Relaxed point defects in Ti2Zr3Si3 (Fmm2)

Each is one defect in a periodic cell, named by the atoms that it adds and removes. Nearby atoms may have rearranged, and its site needn't be the most stable one. Unless it was free, the lattice is the bulk crystal's, which may come from another functional.

One Zr vacancy (Si24Ti16Zr23, net moment 17 μB), relaxed in r2SCAN:
63
Lattice="0 -9.5624 0 9.5223 4.7812 6.2675 -19.0446 19.1248 0" pbc="T T T"
Si -4.762 -3.585 0.041
Si -5.986 0.007 0.022
Si -9.522 1.22 0.009
Ti -7.133 2.402 0.03
Si -14.282 5.978 0.041
Si -13.058 9.569 0.022
Ti -11.911 11.964 0.03
Si -1.237 -4.814 0.069
Ti -2.366 -2.412 0.125
Si 0 -1.233 0.099
Si -3.477 0.022 0.07
Si -4.733 3.559 0.063
Si -15.567 9.585 0.07
Si -14.312 13.122 0.063
Si -17.808 14.311 0.069
Ti -16.678 16.712 0.125
Si 0 -8.343 0.188
Ti -2.322 2.399 0.357
Ti -16.723 11.961 0.357
Ti -6.408 4.776 1.766
Ti -3.199 4.797 1.839
Zr -9.522 6.404 1.784
Zr -4.776 7.944 1.84
Ti -11.137 9.551 1.751
Ti -7.907 9.551 1.751
Zr -9.522 12.764 1.802
Ti -12.637 14.338 1.766
Ti -15.846 14.359 1.839
Zr -14.268 17.507 1.84
Zr 0 -3.273 1.889
Ti -1.622 -0.073 1.866
Ti 1.622 -0.073 1.866
Zr -4.793 1.602 1.878
Zr -14.251 11.164 1.878
Si -7.164 7.161 2.947
Si -11.88 16.723 2.947
Si -11.86 11.957 3.034
Si -7.184 11.957 3.034
Si 2.412 -2.417 3.099
Si -2.412 7.146 3.099
Si -2.501 2.401 3.202
Si 2.501 2.401 3.202
Zr 0 1.67 4.256
Zr 3.195 -0.029 4.388
Zr 6.446 -0.04 4.398
Zr -1.681 4.808 4.422
Zr 1.681 4.808 4.422
Zr 0 7.976 4.386
Zr -6.446 9.523 4.398
Zr -3.195 9.533 4.388
Zr -11.108 14.377 4.425
Zr -7.937 14.377 4.425
Zr 4.835 -3.162 4.464
Zr 4.873 3.17 4.491
Zr -4.835 6.4 4.464
Zr -9.522 11.168 4.485
Zr -4.873 12.733 4.491
Zr -9.522 17.449 4.484
Ti 2.382 2.406 6.226
Si -1.248 9.593 6.219
Si 1.248 9.593 6.219
Ti -2.382 11.968 6.226
Si 0 13.126 6.23

One Ti vacancy (Si24Ti15Zr24, net moment 17.6 μB), relaxed in r2SCAN:
63
Lattice="0 -9.5624 0 9.5223 4.7812 6.2675 -19.0446 19.1248 0" pbc="T T T"
Si -0.034 -8.399 0.036
Si -1.227 -4.802 0.02
Si -4.768 -3.583 0.033
Si 0.003 -1.216 0.03
Si -6.016 0.002 0.008
Si -3.495 0 0.016
Si -9.527 1.217 0.032
Ti -7.142 2.391 0.044
Si -4.756 3.565 0.032
Si -10.789 4.781 0.016
Si -8.267 4.779 0.008
Si -14.286 5.997 0.03
Ti -7.142 7.172 0.014
Si -9.515 8.364 0.033
Si -15.538 9.531 0.017
Si -13.057 9.583 0.02
Si -14.25 13.18 0.036
Si -17.79 14.375 0.017
Ti -16.664 16.734 0.05
Ti -2.379 -2.408 0.063
Ti -2.368 2.389 0.058
Ti -11.904 7.189 0.063
Ti -11.916 11.955 0.058
Zr 0.006 -3.177 1.837
Ti -1.602 -0.021 1.804
Ti 1.609 -0.006 1.814
Zr -4.759 1.608 1.834
Zr 0.13 3.12 1.793
Ti -6.382 4.758 1.767
Ti -3.126 4.781 1.773
Zr -9.535 6.392 1.819
Zr -4.748 7.952 1.819
Ti -11.158 9.562 1.773
Ti -7.901 9.586 1.767
Zr -14.414 11.223 1.793
Zr -9.525 12.736 1.834
Ti -15.892 14.35 1.814
Ti -12.681 14.365 1.804
Zr -14.29 17.52 1.837
Si -7.142 7.172 2.895
Si -2.348 2.403 3.006
Si -11.936 11.941 3.006
Si -7.142 11.953 3.04
Si 2.381 -2.391 3.091
Si -2.395 7.159 3.061
Si -11.888 16.747 3.061
Si 2.381 2.391 3.284
Zr 4.78 -3.167 4.44
Zr 3.146 -0.028 4.391
Zr 6.41 0.003 4.392
Zr -1.649 4.778 4.392
Zr 1.615 4.809 4.391
Zr -0.019 7.948 4.44
Zr -6.398 9.515 4.38
Zr -3.147 9.58 4.363
Zr -9.526 11.181 4.441
Zr -4.758 12.725 4.441
Zr -11.136 14.326 4.363
Zr -7.885 14.392 4.38
Zr -0.036 1.621 4.455
Zr 4.797 3.16 4.455
Zr -4.824 6.432 4.463
Zr -9.459 17.474 4.463

One Si vacancy (Si23Ti16Zr24, net moment 21.7 μB), relaxed in r2SCAN:
63
Lattice="0 -9.5624 0 9.5223 4.7812 6.2675 -19.0446 19.1248 0" pbc="T T T"
Si -0.028 -8.363 0.037
Si -1.276 -4.781 0.012
Si -4.771 -3.576 0.039
Si -0.028 -1.2 0.037
Si -6.014 0 0.014
Si -3.502 0 0.016
Si -9.51 1.21 0.034
Si -4.771 3.576 0.039
Si -10.777 4.781 0.016
Si -8.246 4.781 0.016
Si -14.312 6.002 0.038
Si -9.51 8.352 0.034
Si -12.981 9.562 0.015
Si -14.312 13.123 0.038
Si -17.789 14.344 0.017
Ti -2.392 -2.393 0.059
Ti -7.139 2.391 0.056
Ti -2.392 2.393 0.059
Ti -11.905 7.167 0.052
Ti -7.139 7.171 0.056
Ti -16.678 11.909 0.066
Ti -11.905 11.957 0.052
Ti -16.678 16.778 0.066
Zr -0.007 -3.178 1.828
Ti -1.609 0 1.809
Ti 1.515 0 1.845
Zr -4.764 1.613 1.846
Zr -0.007 3.178 1.828
Ti -6.373 4.781 1.824
Ti -3.152 4.781 1.801
Zr -9.518 6.382 1.834
Zr -4.764 7.949 1.846
Ti -11.106 9.562 1.791
Ti -7.908 9.562 1.794
Zr -14.293 11.118 1.805
Zr -9.518 12.743 1.834
Ti -15.9 14.344 1.799
Ti -12.693 14.344 1.78
Zr -14.293 17.569 1.805
Si 2.372 -2.39 3.046
Si 2.372 2.39 3.046
Si -11.912 11.946 3.026
Si -11.912 16.741 3.026
Si -2.381 2.387 3.071
Si -7.151 7.165 3.053
Si -2.381 7.176 3.071
Si -7.151 11.96 3.053
Zr 4.763 -3.157 4.436
Zr 3.145 0 4.352
Zr 6.372 0 4.361
Zr 0.006 1.609 4.448
Zr 4.763 3.157 4.436
Zr -1.601 4.781 4.368
Zr 1.627 4.781 4.376
Zr 0.006 7.953 4.448
Zr -6.39 9.562 4.371
Zr -3.164 9.562 4.397
Zr -11.144 14.344 4.359
Zr -7.911 14.344 4.405
Zr -4.756 6.368 4.461
Zr -9.529 11.184 4.454
Zr -4.756 12.757 4.461
Zr -9.529 17.503 4.454
